Relaxed surfaces of Ni4ZnAl3 (Pmmm)

Miller indices refer to the conventional cell with roughly a = 2.9 Å, b = 4.0 Å, c = 8.1 Å. A slab's termination, or an adsorbate's site, needn't be the most stable one. Unless it was free, the lattice is the bulk crystal's, which may come from another functional.

A (001) slab (6 Al, 8 Ni and 2 Zn atoms), relaxed in r2SCAN with the first 8 atoms held:
16
Lattice="2.8621 0 0 0 4.0452 0 0 0 28.1408" pbc="T T F"
Ni 0 2.023 11.018
Al 1.431 0 11.057
Ni 0 0 13.066
Zn 1.431 2.023 13.066
Al 1.431 0 15.075
Ni 0 2.023 15.115
Ni 0 0 17.108
Al 1.431 2.023 17.108
Al 1.431 0 6.927
Ni 0 2.023 7.11
Ni 0 0 9.049
Al 1.431 2.023 9.023
Al 1.431 0 19.125
Ni 0 2.023 19.099
Ni 0 0 21.015
Zn 1.431 2.023 21.252

A (010) slab (9 Al, 12 Ni and 3 Zn atoms), relaxed in r2SCAN with the first 8 atoms held:
24
Lattice="2.8621 0 0 0 8.0847 0 0 0 24.093" pbc="T T F"
Zn 1.431 0 11.035
Ni 0 2.048 11.035
Al 1.431 4.042 11.035
Ni 0 6.036 11.035
Ni 0 0 13.058
Al 1.431 2.009 13.058
Ni 0 4.042 13.058
Al 1.431 6.076 13.058
Zn 1.431 0 6.884
Al 1.431 4.042 6.919
Ni 0 2.047 7.115
Ni 0 6.038 7.115
Ni 0 0 8.994
Al 1.431 2.018 9.023
Ni 0 4.042 9.046
Al 1.431 6.067 9.023
Zn 1.431 0 15.054
Ni 0 2.042 15.074
Al 1.431 4.042 15.079
Ni 0 6.043 15.074
Ni 0 0 16.993
Ni 0 4.042 17.003
Al 1.431 2.016 17.182
Al 1.431 6.068 17.182

A (112) slab (18 Al, 24 Ni and 6 Zn atoms), relaxed in r2SCAN:
48
Lattice="4.9553 0 0 -1.6491 9.338 0 0 0 24.1215" pbc="T T F"
Al 0.823 2.329 6.923
Al -0.824 4.676 6.94
Zn 2.462 6.996 6.893
Al 0.834 9.327 6.92
Ni 0.003 0.019 7.111
Ni 3.299 2.334 7.114
Ni 1.665 4.618 7.118
Ni -0.019 7.019 7.12
Ni 1.658 1.167 9.047
Al 4.132 1.161 9.026
Ni 0.003 3.466 9.033
Al 2.482 3.504 9.044
Zn 0.811 5.826 9.04
Ni 3.284 5.843 9.021
Al -0.822 8.168 9.024
Ni 1.658 8.181 9.042
Ni 3.309 2.299 11.032
Ni 1.64 4.662 11.043
Ni -0.006 7.022 11.049
Al 2.473 6.989 11.045
Ni -1.645 9.334 11.04
Al 0.829 2.334 11.064
Zn 4.118 4.666 11.051
Al 0.832 9.328 11.053
Ni 1.651 1.131 13.073
Al 4.128 1.165 13.077
Ni 0.005 3.492 13.079
Zn 2.482 3.488 13.07
Al 0.816 5.82 13.058
Ni 3.291 5.855 13.09
Al -0.836 8.163 13.068
Ni 1.641 8.158 13.082
Zn 0.834 2.328 15.081
Ni 3.316 2.31 15.1
Al 4.119 4.65 15.078
Ni 1.642 4.688 15.088
Ni -0.013 6.986 15.074
Al 2.469 6.993 15.095
Al 0.818 9.324 15.097
Ni 3.293 9.31 15.079
Ni 1.664 1.134 17.001
Ni -0.02 3.535 17.003
Ni 3.302 5.819 17.007
Ni 1.642 8.135 17.01
Zn 4.138 1.158 17.228
Al 2.469 3.478 17.182
Al 0.822 5.825 17.199
Al -0.838 8.165 17.202

A (111) slab (30 Al, 40 Ni and 10 Zn atoms), relaxed in r2SCAN:
80
Lattice="4.9553 0 0 -1.6491 16.8311 0 0 0 25.2029" pbc="T T F"
Zn 0.866 16.694 7.145
Ni -1.564 16.622 7.37
Al 0.752 6.094 7.607
Al 2.45 14.46 7.552
Ni 3.281 5.997 7.757
Ni -0.008 14.476 7.767
Al 2.413 3.811 8.036
Al -0.892 12.26 8.051
Ni -0.059 3.889 8.231
Ni 1.577 12.301 8.253
Al 4.072 1.617 8.574
Al 0.697 10.023 8.562
Ni 1.567 1.61 8.692
Ni 3.167 10.125 8.73
Zn 2.261 7.837 8.967
Ni -0.253 7.813 9.095
Ni 1.741 16.136 9.378
Zn -0.738 16.104 9.47
Ni 1.627 5.455 9.811
Al 4.093 5.479 9.849
Ni 3.299 13.836 9.887
Al 0.834 13.895 9.9
Al 0.799 3.213 10.352
Ni 3.266 3.192 10.357
Ni -0.068 11.628 10.388
Al 2.417 11.633 10.39
Al 4.017 9.366 10.849
Al 2.442 0.95 10.914
Ni -0.056 0.993 10.932
Ni 1.527 9.389 10.858
Zn 0.623 7.139 11.332
Ni 3.07 7.143 11.33
Zn 2.602 15.496 11.616
Ni 0.148 15.484 11.652
Ni -0.003 4.799 12.045
Al 2.466 4.847 12.033
Ni 1.701 13.219 12.117
Al -0.777 13.263 12.117
Ni 1.649 2.586 12.601
Al 4.127 2.586 12.601
Al 0.825 11.002 12.601
Ni 3.302 11.002 12.601
Al 2.427 8.74 13.086
Ni -0.052 8.784 13.086
Al 0.833 0.326 13.17
Ni 3.301 0.374 13.158
Ni 1.502 6.52 13.551
Zn 4.002 6.507 13.587
Ni -1.421 14.86 13.873
Zn 1.026 14.865 13.871
Al 0.856 4.222 14.289
Ni 3.354 4.18 14.271
Ni 0.122 12.615 14.344
Al 2.587 12.637 14.354
Ni 0.032 1.98 14.846
Al -0.767 10.371 14.813
Ni 1.717 10.375 14.815
Al 2.499 1.959 14.851
Al 0.815 8.109 15.303
Ni 3.305 8.168 15.316
Ni 0.022 16.548 15.392
Al 2.511 16.524 15.354
Zn 2.387 5.9 15.732
Ni -0.091 5.867 15.824
Ni 1.902 14.19 16.108
Zn -0.611 14.167 16.236
Ni 1.731 3.562 16.511
Ni 3.438 11.879 16.473
Al 4.181 3.555 16.629
Al 0.952 11.98 16.641
Ni 0.072 9.702 16.95
Ni 3.357 1.283 16.972
Al 0.885 1.362 17.167
Al 2.541 9.743 17.152
Ni 1.657 7.528 17.436
Ni 3.323 16.006 17.445
Al 0.898 15.909 17.596
Al 4.154 7.543 17.651
Ni 3.213 5.382 17.833
Zn 0.784 5.309 18.058
